Relaxed surfaces of Cu2CdSiTe4 (I-42m)

Miller indices refer to the conventional cell with roughly a = 6.2 Å, c = 11.9 Å. A slab's termination, or an adsorbate's site, needn't be the most stable one. Unless it was free, the lattice is the bulk crystal's, which may come from another functional.

A (001) slab (3 Cd, 6 Cu, 3 Si and 12 Te atoms), relaxed in r2SCAN:
24
Lattice="6.1465 0 0 0 6.1465 0 0 0 32.1643" pbc="T T F"
Cu 0 3.073 8.441
Te 1.861 1.544 8.521
Te 4.285 4.603 8.521
Cd 0 0 10.081
Si 3.073 3.073 10.172
Te 4.508 1.666 11.75
Te 1.639 4.481 11.75
Cu 3.073 0 13.098
Cu 0 3.073 13.136
Te 1.416 1.407 14.487
Te 4.73 4.739 14.487
Si 0 0 16.082
Cd 3.073 3.073 16.082
Te 4.73 1.407 17.677
Te 1.416 4.739 17.677
Cu 0 3.073 19.028
Cu 3.073 0 19.067
Te 1.639 1.666 20.414
Te 4.508 4.481 20.414
Si 3.073 3.073 21.992
Cd 0 0 22.083
Te 4.285 1.544 23.644
Te 1.861 4.603 23.644
Cu 0 3.073 23.724

A (001) slab (3 Cd, 6 Cu, 3 Si and 12 Te atoms), relaxed in r2SCAN with the first 12 atoms held:
24
Lattice="6.1465 0 0 0 6.1465 0 0 0 30.7953" pbc="T T F"
Te 4.736 1.411 11.749
Te 1.411 4.736 11.749
Cu 3.073 0 13.118
Cu 0 3.073 13.118
Te 1.662 1.662 14.487
Te 4.484 4.484 14.487
Cd 0 0 16.082
Si 3.073 3.073 16.082
Te 4.484 1.662 17.677
Te 1.662 4.484 17.677
Cu 3.073 0 19.046
Cu 0 3.073 19.046
Cu 3.073 0 7.475
Cu 0 3.073 7.475
Te 1.518 1.518 8.413
Te 4.628 4.628 8.413
Si 0 0 10.093
Cd 3.073 3.073 10.244
Te 1.417 1.417 20.39
Te 4.73 4.73 20.39
Si 0 0 22.021
Cd 3.073 3.073 22.101
Te 4.772 1.374 23.581
Te 1.374 4.772 23.581

A (102) slab (5 Cd, 10 Cu, 5 Si and 20 Te atoms), relaxed in r2SCAN:
40
Lattice="6.1465 0 0 0 17.0788 0 0 0 23.2514" pbc="T T F"
Te 1.755 2.393 6.934
Te 1.332 6.489 7.137
Te 1.453 10.617 7.315
Te 1.679 14.775 7.34
Cd 0.467 0.211 7.899
Cu 0.446 4.26 7.927
Si 0.325 8.563 8.007
Cu 0.34 12.755 8.036
Cu 2.729 2.058 9.266
Te 4.376 12.683 9.363
Te 4.624 3.923 9.477
Cd 2.965 6.182 9.488
Cu 2.874 10.593 9.487
Si 3.023 14.852 9.457
Te 4.581 8.615 9.599
Te 4.318 17.048 9.563
Te 1.315 2.023 11.451
Cu 6.012 16.974 11.488
Si 5.993 4.115 11.626
Cd 6.092 12.655 11.626
Te 1.554 14.995 11.57
Te 1.554 10.314 11.682
Te 1.315 6.207 11.8
Cu 6.012 8.335 11.764
Te 4.318 8.261 13.688
Te 4.581 16.694 13.652
Cd 2.965 2.049 13.764
Te 4.624 4.307 13.774
Si 3.023 10.458 13.794
Cu 2.874 14.716 13.765
Te 4.376 12.627 13.889
Cu 2.729 6.173 13.985
Cu 0.34 12.555 15.215
Si 0.325 16.746 15.244
Cu 0.446 3.97 15.325
Cd 0.467 8.019 15.353
Te 1.679 10.534 15.911
Te 1.453 14.692 15.936
Te 1.332 1.742 16.115
Te 1.755 5.838 16.317

A (103) slab (4 Cd, 8 Cu, 4 Si and 16 Te atoms), relaxed in r2SCAN with the first 12 atoms held:
32
Lattice="6.1465 0 0 -3.0732 10.9611 0 0 0 27.4245" pbc="T T F"
Cd 3.073 0.621 11.345
Te 4.736 2.882 11.788
Cu 3.073 4.809 12.176
Te -1.662 6.948 12.429
Si 3.073 8.997 13.007
Te 1.411 0.085 13.586
Cu 0 2.224 13.838
Te 1.662 4.151 14.227
Cd 0 6.412 14.669
Te 1.662 8.673 15.112
Cu 0 10.6 15.501
Te 4.484 1.778 15.753
Te 4.963 3.599 7.533
Te -1.103 8.11 8.02
Cu 3.179 2.129 8.24
Cd 3.635 5.872 8.661
Te 1.259 0.964 9.139
Cu -2.619 9.439 9.409
Si 0.064 3.173 9.705
Te 1.387 5.29 10.282
Cu -0.239 7.386 10.313
Te 1.58 9.236 10.945
Si 3.054 3.807 16.346
Te 4.446 5.893 16.883
Cu 2.98 7.978 17.226
Te -1.467 9.93 17.516
Cd 0.031 1.384 18.036
Cu 0.407 5.596 18.177
Te 1.797 3.52 18.516
Si 0.485 9.713 19.035
Te 1.53 7.524 19.32
Te 4.488 0.632 20.209
